Relaxed structures: bilayer La2TeI2

The layers stand free in vacuum.

One layer alone (2 I, 2 La and 1 Te atoms), relaxed in r2SCAN+rVV10:
5
Lattice="4.508 0 0 -2.254 3.9041 0 0 0 34.56" pbc="T T F"
I 0 2.603 18.946
La 2.254 1.301 20.981
Te 0 0 22.766
La 0 2.603 24.55
I 2.254 1.301 26.584
